Relaxed structures: Pm-3m ScPt3(111) on P63/mmc LiO(0001)

2 cells of ScPt3(111) on 6 of LiO(0001), with [10-1] along [01-10]; the film is strained by −4.4% and −4.4% in the plane and +3.6% along its normal. The learned potential PET-MAD placed the film on the substrate, for up to three pairs of terminations. DFT then relaxed up to 6 Å on each side of the interface, with the rest of the substrate held and the rest of the film rigid, and the same atoms of each slab alone.

The strained slab of Pm-3m ScPt3(111) alone (36 Pt and 12 Sc atoms), relaxed in r2SCAN+rVV10:
48
Lattice="-4.6507 -2.6851 0 4.6507 -8.0552 0 0 0 25.6" pbc="T T F"
Sc 0.463 -5.854 6.775
Sc -4.188 -3.169 6.771
Pt 0.449 -8.541 6.899
Pt -1.854 -7.211 6.901
Pt 2.798 -7.185 6.899
Pt -1.854 -4.5 6.899
Pt 0.448 -3.171 6.899
Pt -1.854 -1.841 6.901
Sc -1.093 -8.529 9.187
Sc -1.093 -3.159 9.186
Pt 1.231 -9.871 9.259
Pt 3.558 -8.528 9.26
Pt 1.228 -7.179 9.256
Pt -1.092 -5.843 9.259
Pt -3.423 -4.494 9.256
Pt 1.232 -4.501 9.259
Pt -0.325 -9.859 11.608
Sc 2.001 -8.517 11.608
Pt -0.325 -7.174 11.608
Sc -2.65 -5.832 11.608
Pt 2.001 -5.832 11.608
Pt -0.325 -4.489 11.608
Pt -2.65 -3.146 11.608
Pt -0.325 -1.804 11.608
Pt 0.45 -8.517 13.985
Pt -1.875 -7.174 13.985
Pt 2.776 -7.174 13.985
Sc 0.45 -5.832 13.985
Pt -1.875 -4.489 13.985
Sc -4.2 -3.146 13.985
Pt 0.45 -3.146 13.985
Pt -1.875 -1.804 13.985
Pt 1.229 -9.854 16.332
Pt 3.548 -8.516 16.331
Pt 1.23 -7.178 16.333
Pt -1.103 -5.831 16.331
Pt -3.421 -4.493 16.333
Pt 1.229 -4.484 16.332
Sc -1.098 -8.516 16.375
Sc -1.098 -3.146 16.375
Pt -0.329 -9.847 18.68
Pt -0.329 -7.187 18.683
Pt 2.019 -5.832 18.681
Pt -0.329 -4.477 18.68
Pt -2.631 -3.147 18.681
Pt -0.329 -1.817 18.683
Sc 2.003 -8.516 18.862
Sc -2.647 -5.83 18.862
